Relaxed crystal structures

K3NaW2O8 (C2/c), relaxed in r2SCAN:
{"group": "C2/c", "cell": {"a": 10.41, "b": 6.029, "c": 15.201, "beta": 90.59}, "sites": [["K", "4e", 0, 0.0661, 0.25], ["K", "8f", 0.1732, 0.4728, 0.9157], ["Na", "4a", 0, 0, 0], ["W", "8f", 0.1611, 0.4751, 0.6392], ["O", "8f", 0.0732, 0.2238, 0.6239], ["O", "8f", 0.0785, 0.3114, 0.0801], ["O", "8f", 0.1748, 0.4405, 0.2509], ["O", "8f", 0.1856, 0.0505, 0.4115]]}

HoCuW2O8 (P2/c), relaxed in r2SCAN:
{"group": "P2/c", "cell": {"a": 4.982, "b": 5.867, "c": 10.855, "beta": 113.96}, "sites": [["Ho", "2e", 0, 0.1871, 0.25], ["Cu", "2f", 0.5, 0.7827, 0.25], ["W", "4g", 0.2351, 0.3229, 0.9843], ["O", "4g", 0.1521, 0.4153, 0.6139], ["O", "4g", 0.2137, 0.1305, 0.1084], ["O", "4g", 0.2721, 0.1338, 0.8616], ["O", "4g", 0.3482, 0.387, 0.406]]}
